Relaxed structures: amorphous Si63Ta30Ti7 oxide

A learned potential made each cell by melting and quenching, and set its density. DFT then relaxed only the atoms.

A cell of the glass (O56Si16Ta8Ti2), relaxed in r2SCAN:
82
Lattice="10.8998 0 0 0 10.8998 0 0 0 10.8998" pbc="T T T"
O 10.068 2.391 0.134
O 1.153 9.125 0.094
Ta 3.397 2.015 0.179
Si 2.675 9.629 0.187
Si 6.486 7.753 0.366
Si 10.617 8.616 0.568
O 5.088 1.192 0.679
O 5.209 6.966 0.982
Ta 9.278 3.724 1.303
O 9.787 9.754 1.372
O 0.105 4.616 1.488
O 10.842 7.328 1.537
O 7.147 8.717 1.49
O 3.202 9.419 1.696
O 7.417 0.707 1.888
O 3.212 2.731 1.939
Si 5.831 1.035 2.106
Ti 8.19 9.991 2.206
O 8.944 5.583 2.254
Si 10.528 5.956 2.307
O 4.358 4.968 2.476
Si 5.094 6.42 2.513
O 5.606 2.488 2.841
O 8.379 3.255 2.868
O 5.236 10.676 2.95
Si 4.264 3.423 2.972
O 6.569 6.099 3.088
O 4.41 7.61 3.349
Ta 3.842 9.452 3.536
Ti 7.632 4.829 3.79
O 0.156 5.946 3.86
O 8.437 9.847 4.011
O 2.811 0.153 4.198
O 2.071 8.565 4.309
O 3.884 3.478 4.555
O 6.368 4.193 4.979
O 8.706 5.642 5.002
Si 10.267 5.854 5.288
O 4.729 9.424 5.313
Si 4.891 4.201 5.635
O 10.708 9.964 5.569
Si 2.757 0.525 5.751
Ta 8.63 10.308 5.848
Ta 1.221 8.512 5.893
O 4.378 5.725 5.962
O 10.531 7.285 6.063
O 6.819 10.876 6.122
O 4.232 0.853 6.322
O 1.518 1.445 6.321
O 10.733 4.683 6.323
Si 5.265 10.479 6.421
O 2.185 10.088 6.635
O 9.515 0.837 6.804
O 2.304 7.203 6.793
O 4.855 3.415 7.059
O 8.635 8.953 7.056
Si 3.643 6.419 7.244
Ta 0.358 0.211 7.269
Si 10.346 4.638 7.91
O 0.266 9.195 7.903
O 4.628 7.434 8.021
O 5.139 9.966 7.954
O 8.77 4.369 8.217
O 3.345 5.181 8.285
O 8.121 6.857 8.308
Ta 9.771 7.799 8.27
Si 4.502 4.058 8.499
O 10.681 6.137 8.497
O 0.228 3.503 8.705
Si 4.805 8.745 8.95
O 0.331 0.965 9.016
O 5.854 4.855 8.993
Ta 7.586 5.345 9.382
O 4.179 2.961 9.618
Si 0.306 2.372 9.865
O 3.489 8.931 9.876
O 6.048 8.61 9.971
O 9.788 8.259 10.096
O 1.682 2.683 10.607
O 2.695 0.315 10.75
O 7.533 6.636 10.785
O 8.088 4.18 10.855

A cell of the glass (O56Si16Ta8Ti2), relaxed in r2SCAN:
82
Lattice="10.8998 0 0 0 10.8998 0 0 0 10.8998" pbc="T T T"
Si 4.17 2.636 0.17
Si 1.467 8.629 0.193
O 8.552 4.97 0.357
O 7.87 7.65 0.419
Ta 7.042 9.478 0.403
O 6.591 0.38 0.728
O 2.84 3.143 0.939
O 10.878 8.541 0.856
O 8.101 2.42 1.03
Ta 9.904 10.172 1.008
O 5.381 2.593 1.238
O 2.888 6.172 1.249
Ta 1.068 2.406 1.349
Si 8.816 3.821 1.444
O 2.53 8.729 1.388
Si 6.717 1.742 1.543
O 10.458 3.539 1.5
O 0.092 0.753 1.598
O 5.841 8.853 1.726
O 8.507 9.819 2.061
Ta 2.656 7.369 2.781
O 8.117 4.117 2.873
O 6.75 1.438 3.134
O 1.835 2.293 3.138
Si 5.58 8.847 3.308
O 4.325 7.8 3.53
O 1.871 5.889 3.697
O 1.323 8.476 3.664
O 5.12 10.304 3.824
O 6.94 8.445 4.047
Si 5.669 0.88 4.201
O 4.383 1.871 4.16
O 8.356 6.234 4.163
Si 7.689 4.768 4.292
Si 2.817 2.201 4.429
O 9.631 8.523 4.502
O 6.09 4.798 4.651
Si 8.223 7.735 4.707
Si 0.305 8.484 4.932
O 2.942 3.648 5.241
O 2.255 0.999 5.354
O 8.416 3.918 5.474
O 0.19 4.096 5.524
O 6.404 0.863 5.626
Ta 1.519 5.425 5.563
Ti 4.56 4.694 5.744
O 0.57 7.081 5.713
O 10.594 1.382 5.817
O 3.488 6.045 5.776
O 0.652 9.798 5.838
Si 0.978 0.446 6.17
O 7.844 7.59 6.264
Ta 9.698 2.928 6.45
Si 7.21 0.625 7.018
O 8.01 10.094 7.062
O 8.273 1.825 7.192
Si 7.371 8.621 7.397
O 5.749 8.91 7.428
O 4.986 4.568 7.499
O 1.447 5.389 7.528
O 1.339 0.697 7.745
O 10.313 3.535 8.099
O 6.054 0.522 8.171
Si 5.236 10.039 8.506
O 3.647 10.294 8.522
Ti 0.303 5.009 8.824
O 7.835 7.9 8.753
Si 5.029 4.923 9.091
O 9.83 6.147 9.162
Ta 2.272 0.508 9.385
O 6.503 5.526 9.425
O 3.889 5.951 9.628
O 4.71 3.554 9.863
O 5.777 9.432 9.919
Ta 8.109 6.403 9.979
O 1.798 7.413 10.107
O 1.46 4.872 10.246
O 1.395 10.009 10.249
O 3.778 1.219 10.364
O 1.215 1.781 10.402
O 8.802 10.198 10.439
Si 2.565 6.035 10.56

A cell of the glass (O56Si17Ta8Ti), relaxed in r2SCAN:
82
Lattice="10.9246 0 0 0 10.9246 0 0 0 10.9246" pbc="T T T"
O 6.267 7.405 0.228
Ta 6.841 2.351 0.339
O 8.912 7.394 0.329
O 4.496 9.365 0.298
O 6.284 0.642 0.613
O 5.396 3.383 0.876
Si 7.568 7.071 1.133
O 0.437 7.92 1.123
O 3.849 1.394 1.378
O 7.57 5.472 1.432
O 8.137 2.89 1.572
Ta 4.7 10.641 1.636
Ta 1.094 4.18 1.79
O 10.093 4.629 1.785
Si 4.223 2.878 1.927
O 3.023 3.887 1.861
Si 8.564 4.38 2.104
O 7.488 7.911 2.52
O 1.442 5.831 2.574
O 0.802 2.542 2.672
O 6.085 10.144 2.788
O 3.318 10.171 2.809
Ti 0.616 7.461 2.934
O 10.449 9.045 3.26
O 4.899 2.679 3.412
Si 6.941 9.002 3.585
O 8.322 4.428 3.721
O 1.946 8.256 3.903
O 10.329 6.469 4.066
Si 2.503 9.755 4.172
O 9.981 1.134 4.304
O 8.126 9.774 4.369
O 1.273 10.785 4.498
Ta 0.731 2.126 4.591
O 2.624 2.481 4.642
O 5.871 8.296 4.578
Ta 9.993 10.197 4.574
Si 4.197 2.676 4.889
O 0.053 3.878 4.859
Ta 9.496 5.11 4.993
O 3.677 9.697 5.312
O 4.556 4.049 5.684
Si 4.976 8.861 5.804
O 4.69 1.462 5.882
O 8.356 6.37 5.979
O 10.182 9.667 6.371
O 0.753 1.812 6.497
O 8.979 3.809 6.555
O 4.441 7.659 6.72
O 6.021 9.739 6.686
O 10.574 6.538 7.152
Si 4.846 4.156 7.29
Si 8.961 6.786 7.405
Si 4.249 1.358 7.46
O 6.428 4.151 7.578
O 2.827 0.61 7.678
Si 1.312 1.191 7.863
O 4.117 5.419 7.939
O 2.129 7.178 7.934
O 8.68 8.259 7.927
O 4.149 2.873 8.007
Si 3.737 6.967 7.979
Si 6.433 10.352 8.115
Ta 8.247 3.937 8.218
Ta 9.629 9.908 8.22
O 7.998 10.882 8.169
O 5.405 0.647 8.349
Si 0.793 6.357 8.313
O 0.232 0.097 8.358
O 1.14 4.794 8.372
O 8.421 5.768 8.571
O 1.363 2.284 9.04
O 9.899 3.492 9.186
O 6.296 9.277 9.305
Si 0.576 3.64 9.361
O 4.287 7.568 9.373
O 7.396 2.69 9.55
O 0.113 6.855 9.686
O 10.117 9.257 9.95
Si 5.356 8.371 10.246
Si 10.385 7.871 10.783
O 1.017 4.06 10.851

A cell of the glass (O56Si16Ta8Ti2), relaxed in r2SCAN:
82
Lattice="10.8998 0 0 0 10.8998 0 0 0 10.8998" pbc="T T T"
O 5.683 6.426 0.545
O 9.651 7.041 0.455
Si 6.633 9.543 0.711
O 7.096 4.292 0.91
O 3.382 5.026 0.908
O 2.545 1.77 0.96
Si 6.902 2.697 1.196
O 3.183 10.12 1.297
O 10.143 4.141 1.641
Ta 10.719 5.902 1.59
O 7.418 10.645 1.63
O 8.375 2.236 1.729
O 5.83 8.635 1.799
Si 2.619 0.536 2.016
Si 5.758 7.044 2.046
O 5.815 2.344 2.339
O 1.109 0.216 2.478
O 1.448 6.065 2.462
Si 9.397 3.1 2.65
O 8.635 8.655 2.652
Ti 3.159 5.378 2.919
O 7.069 6.563 2.871
O 4.44 6.654 2.859
Si 8.174 10.159 2.997
O 3.618 1.016 3.193
O 3.708 3.658 3.22
O 9.705 6.419 3.162
O 9.529 0.015 3.401
Si 4.566 2.32 3.371
O 10.6 2.287 3.37
Si 8.386 7.292 3.47
Si 0.055 0.719 3.578
O 8.531 3.861 3.769
O 7.212 10.106 4.306
O 2.883 5.636 4.764
O 5.14 2.194 4.907
O 0.799 0.408 4.974
O 8.119 7.712 5.046
Si 8.137 4.159 5.307
O 6.632 4.816 5.442
O 9.276 5.068 5.984
Ta 7.408 9.206 6.011
O 7.74 2.802 6.12
Ta 5.82 3.245 6.291
O 2.953 10.232 6.319
O 5.556 9.331 6.437
Si 1.47 10.898 6.377
O 8.581 10.615 6.475
Ta 3.037 5.798 6.605
O 3.562 7.617 6.551
O 4.339 4.394 6.695
O 1.176 5.556 6.783
Si 4.006 9.127 6.945
O 0.451 9.773 7.031
O 1.395 1.349 7.282
Ti 10.432 5.135 7.374
O 8.247 8.586 7.784
O 10.557 3.394 7.904
O 5.832 2.397 8.02
Ta 9.748 10.047 7.951
Si 0.342 2.018 8.351
O 9.924 6.41 8.529
O 4.012 9.215 8.543
O 10.086 0.884 8.616
O 3.05 5.688 8.681
Si 5.419 2.799 9.532
O 10.076 9.064 9.499
O 1.201 2.357 9.68
O 3.862 2.438 9.705
O 5.566 4.408 9.692
Ta 8.849 7.52 9.723
O 2.585 0.137 9.789
O 7.596 6.035 9.751
Si 2.551 1.7 10.255
Ta 3.683 9.614 10.403
Ta 2.659 6.022 10.461
O 7.574 8.713 10.613
O 6.372 2.096 10.666
Si 6.513 5.288 10.664
O 3.023 7.861 10.739
O 5.454 10.193 10.686
O 0.867 5.732 10.765

A cell of the glass (O56Si16Ta8Ti2), relaxed in r2SCAN:
82
Lattice="10.8998 0 0 0 10.8998 0 0 0 10.8998" pbc="T T T"
O 0.208 4.677 0.12
O 9.269 6.518 0.219
O 0.374 8.291 0.237
Si 9.531 4.914 0.268
Si 1.722 9.2 0.307
Si 5.169 2.875 0.369
Si 4.48 8.01 0.426
O 8.795 9.062 0.406
O 4.976 1.259 0.457
O 10.806 1.598 0.536
O 2.667 5.293 0.485
O 6.698 3.361 0.588
O 2.89 8.156 0.634
O 5.102 9.43 0.963
O 4.824 6.583 1.157
O 7.149 0.018 1.334
Si 5.524 0.046 1.383
O 1.717 10.361 1.447
O 4.394 3.756 1.497
O 8.873 4.235 1.591
Si 3.85 5.311 1.572
Ta 0.449 0.792 1.957
Si 7.335 3.87 2.011
Ta 8.334 9.713 2.128
O 9.993 10.502 2.473
O 6.722 5.281 2.608
O 8.036 7.902 2.703
O 5.169 0.517 2.888
O 6.978 2.712 3.09
O 3.489 5.486 3.147
O 0.592 2.069 3.4
O 5.458 8.056 3.597
Ta 6.925 6.796 3.75
O 7.818 10.235 3.937
Ta 5.555 1.867 4.205
O 4.803 3.595 4.497
Si 4.131 5.069 4.585
O 1.543 0.152 4.816
O 8.237 5.938 4.843
Si 0.717 1.555 4.935
O 3.431 9.265 4.931
O 5.289 6.129 5.047
O 4 1.074 5.055
O 6.746 1.197 5.459
O 7.03 8.218 5.493
Ta 4.956 8.269 5.485
Si 3.026 10.757 5.451
O 10.167 1.265 5.59
O 2.935 5.082 5.703
Ta 7.298 10.201 5.707
O 1.531 2.565 5.894
Si 8.869 5.819 6.319
O 5.512 9.951 6.277
O 9.593 4.367 6.593
O 9.86 7.072 6.588
Ti 2.504 3.727 6.838
O 8.662 10.521 6.96
Si 9.741 0.849 7.107
O 2.849 10.704 7.069
O 4.383 7.589 7.171
O 4.145 3.177 7.275
O 7.782 5.643 7.52
O 0.928 8.49 7.516
O 0.122 0.337 7.928
O 9.058 2.079 7.872
Si 10.627 7.497 7.942
O 6.603 3.283 8.097
Ta 8.399 3.856 8.09
Ti 1.508 10.099 8.088
Si 5.118 3.82 8.404
O 5.069 5.428 8.472
O 1.859 3.93 8.576
Si 4.315 6.857 8.602
O 0.229 6.191 8.765
O 2.782 6.566 9.006
O 9.652 8.223 9.023
O 4.608 3.267 9.824
O 8.855 4.262 9.831
Ta 1.573 5.292 9.8
O 4.929 7.819 9.77
O 2.006 9.942 9.806
Si 9.752 7.979 10.624

A cell of the glass (O56Si17Ta8Ti), relaxed in r2SCAN:
82
Lattice="10.9246 0 0 0 10.9246 0 0 0 10.9246" pbc="T T T"
Si 8.277 6.326 0.085
O 9.893 6.44 0.096
Si 0.507 5.996 0.165
O 1.63 9.537 0.33
O 7.61 7.734 0.508
Ti 0.071 10.356 0.768
Si 4.476 3.732 0.885
Ta 7.854 9.616 0.899
O 8.361 0.643 1.036
O 3.501 5.043 0.991
O 3.79 2.279 1.174
O 7.84 5.217 1.179
O 9.648 9.23 1.327
O 3.24 7.725 1.556
Si 2.592 9.218 1.592
O 1.161 6.037 1.656
O 3.659 10.469 1.73
Si 2.766 6.179 1.9
O 0.495 0.627 2.034
O 5.638 3.965 1.991
Si 3.892 1.094 2.273
O 6.708 9.791 2.403
O 5.407 1.121 2.883
Ta 6.96 5.077 2.857
O 1.555 9.326 2.873
O 2.704 1.403 3.35
O 5.704 6.398 3.373
O 3.134 5.906 3.461
Si 6.286 10.86 3.563
Ta 1.332 0.114 3.73
O 8.432 6.13 3.672
O 7.676 0.386 4.311
O 7.531 3.943 4.289
Si 4.359 6.568 4.291
O 3.948 8.079 4.623
O 10.665 0.419 4.682
O 5.33 10.223 4.685
O 2.608 10.33 5.013
Ta 8.844 5.107 5.22
Si 3.99 9.552 5.284
O 10.138 6.584 5.495
Ta 8.965 0.129 5.691
O 10.18 3.812 5.667
O 4.689 5.804 5.671
O 9.547 9.341 6
O 9.535 1.57 6.778
O 7.935 5.468 6.818
O 1.171 2.315 6.907
Si 10.549 2.827 6.918
Ta 10.268 7.724 6.927
O 4.175 9.476 6.872
O 7.524 10.816 7.079
Si 4.819 5.954 7.273
O 0.984 8.679 7.306
O 6.021 6.969 7.733
O 3.354 6.403 7.817
O 5.284 4.545 7.864
O 8.638 7.708 7.941
O 0.292 6.433 7.992
O 2.629 0.409 8.06
Si 7.55 6.507 8.06
Si 2.105 1.918 8.197
O 5.807 2.03 8.268
O 3.337 2.941 8.311
Si 3.676 10.118 8.277
O 10.285 3.548 8.35
Ta 1.917 7.43 8.485
Ta 6.741 0.396 8.682
Si 4.867 3.25 8.72
O 2.976 8.901 9.063
O 4.989 10.598 9.056
O 8.012 1.559 9.491
O 1.203 2.136 9.529
O 7.732 5.87 9.534
Si 0.043 3.239 9.805
O 7.315 10.042 10.059
O 10.225 0.204 10.237
O 5.015 3.631 10.289
O 1.456 7.013 10.252
O 0.711 4.54 10.448
Si 9.077 1.304 10.67
O 9.869 2.707 10.868
